Relaxed surfaces of HfSn2S4 (Pnma)

Miller indices refer to the conventional cell with roughly a = 11.9 Å, b = 3.7 Å, c = 14.7 Å. A slab's termination, or an adsorbate's site, needn't be the most stable one. Unless it was free, the lattice is the bulk crystal's, which may come from another functional.

A (001) slab (4 Hf, 16 S and 8 Sn atoms), relaxed in r2SCAN+rVV10:
28
Lattice="3.7753 0 0 0 12.1367 0 0 0 31.4752" pbc="T T F"
Sn 0.944 7.684 7.718
S 2.831 9.279 8.487
S 0.944 6.578 10.014
Sn 0.944 11.828 10.009
Hf 2.831 8.147 10.804
S 2.831 0.861 11.264
S 0.944 9.711 11.583
S 0.944 3.705 12.536
S 2.831 7.078 13.063
Hf 2.831 2.23 13.416
Sn 0.944 5.738 14.227
S 0.944 0.721 14.351
Sn 2.831 10.181 14.765
S 2.831 3.45 15.616
S 0.944 8.687 15.859
Sn 0.944 1.956 16.71
S 2.831 11.416 17.124
Sn 2.831 6.399 17.248
Hf 0.944 9.907 18.059
S 0.944 5.059 18.413
S 2.831 8.432 18.939
S 2.831 2.425 19.892
S 0.944 11.276 20.211
Hf 0.944 3.99 20.671
Sn 2.831 0.309 21.466
S 2.831 5.558 21.461
S 0.944 2.858 22.988
Sn 2.831 4.452 23.757

A (101) slab (8 Hf, 32 S and 16 Sn atoms), relaxed in r2SCAN+rVV10:
56
Lattice="3.7753 0 0 0 18.8862 0 0 0 34.1108" pbc="T T F"
S 2.831 1.288 7.759
Sn 0.944 15.99 8.783
S 0.944 4.243 8.912
Sn 2.831 5.945 8.858
Hf 0.944 1.724 9.232
S 0.944 8.757 9.708
S 2.831 14.913 10.154
S 0.944 18.172 10.153
Sn 2.831 10.499 10.282
S 2.831 2.06 11.126
S 2.831 6.214 11.512
Sn 2.831 18.475 12.007
Hf 0.944 7.844 12.051
S 0.944 12.574 12.086
Hf 2.831 14.232 12.633
S 2.831 9.513 12.674
Sn 0.944 3.566 13.166
S 0.944 15.861 13.213
S 0.944 1.052 13.997
S 0.944 6.995 14.438
Sn 0.944 11.567 14.58
S 2.831 13.362 14.992
S 2.831 3.801 15.091
Hf 2.831 1.405 15.711
Sn 0.944 16.014 15.912
S 2.831 17.745 16.071
Sn 2.831 6.799 16.166
S 2.831 9.449 16.688
S 0.944 1.638 17.423
Sn 0.944 4.288 17.944
S 0.944 12.228 18.04
Sn 2.831 13.959 18.199
Hf 0.944 9.682 18.4
S 0.944 7.286 19.02
S 0.944 16.611 19.118
Sn 2.831 18.406 19.531
S 2.831 4.092 19.672
S 2.831 10.035 20.114
Sn 2.831 7.521 20.944
S 2.831 14.112 20.898
S 0.944 1.574 21.437
Hf 0.944 15.741 21.478
S 2.831 17.399 22.025
Hf 2.831 3.243 22.059
Sn 0.944 11.499 22.104
S 0.944 4.873 22.599
S 0.944 9.027 22.985
Sn 0.944 0.588 23.829
S 2.831 11.801 23.958
S 0.944 15.061 23.957
S 2.831 2.33 24.403
Hf 2.831 9.363 24.879
S 2.831 6.844 25.199
Sn 0.944 5.142 25.253
Sn 2.831 13.983 25.328
S 0.944 9.799 26.352

A (100) slab (4 Hf, 16 S and 8 Sn atoms), relaxed in r2SCAN+rVV10 with the first 12 atoms held:
28
Lattice="3.7753 0 0 0 14.4704 0 0 0 27.6451" pbc="T T F"
S 0.944 4.05 11.486
Hf 0.944 12.182 11.593
Sn 2.831 1.002 11.844
S 0.944 9.971 12.82
S 2.831 13.09 13.085
Sn 0.944 5.715 13.568
Sn 2.831 8.755 14.077
S 0.944 1.38 14.56
S 2.831 4.5 14.825
Sn 0.944 13.468 15.801
Hf 2.831 2.288 16.052
S 2.831 10.42 16.159
Sn 0.944 1.189 7.981
S 0.944 5.894 8.527
S 2.831 2.743 8.678
Sn 0.944 8.301 9.866
Hf 2.831 5.009 9.972
S 2.831 11.334 10.196
S 0.944 14.433 10.319
S 2.831 7.172 11.267
S 0.944 7.298 16.378
S 2.831 0.037 17.326
S 0.944 3.137 17.449
Hf 0.944 9.462 17.673
Sn 2.831 6.169 17.779
S 0.944 11.727 18.967
S 2.831 8.576 19.118
Sn 2.831 13.282 19.664

A (201) slab (8 Hf, 32 S and 16 Sn atoms), relaxed in r2SCAN+rVV10 with the first 22 atoms held:
56
Lattice="3.7753 0 0 0 31.3826 0 0 0 26.9119" pbc="T T F"
S 2.831 5.577 11.092
S 0.944 8.807 11.473
Sn 2.831 27.733 11.48
Hf 2.831 16.317 11.829
Sn 2.831 20.674 12.019
S 2.831 23.351 12.242
S 0.944 2.831 12.533
Sn 0.944 13.185 12.87
S 0.944 17.725 12.867
Sn 2.831 8.172 13.103
S 0.944 29.954 13.096
Sn 0.944 5.172 13.809
S 2.831 14.773 13.816
Sn 2.831 0.159 14.042
S 2.831 27.002 14.045
S 2.831 10.513 14.379
S 0.944 21.376 14.67
Sn 0.944 24.053 14.893
Hf 0.944 28.41 15.083
S 2.831 4.537 15.439
Sn 0.944 16.994 15.432
S 0.944 7.768 15.82
S 0.944 11.833 7.383
Sn 2.831 13.294 8.394
S 2.831 8.883 8.508
Sn 0.944 19.072 8.537
S 2.831 23.876 8.842
S 0.944 3.314 9.078
Hf 0.944 10.252 9.339
Sn 0.944 6.076 9.356
S 2.831 17.848 9.768
S 0.944 21.076 10.197
Sn 0.944 30.272 10.306
Hf 0.944 23.689 10.373
S 2.831 11.767 10.478
S 2.831 0.531 10.638
Hf 2.831 3.126 10.758
S 0.944 14.927 10.845
S 0.944 26.237 10.758
S 2.831 29.8 16.067
Hf 0.944 10.218 16.154
S 2.831 18.491 16.154
S 0.944 12.813 16.274
S 0.944 1.578 16.434
Hf 2.831 21.038 16.539
Sn 2.831 14.456 16.606
S 2.831 23.651 16.715
S 0.944 26.88 17.144
Hf 2.831 3.093 17.573
Sn 2.831 7.268 17.556
S 2.831 10.03 17.834
S 0.944 20.851 18.07
S 0.944 4.461 18.404
Sn 2.831 25.656 18.375
Sn 0.944 0.05 18.518
S 2.831 1.511 19.529
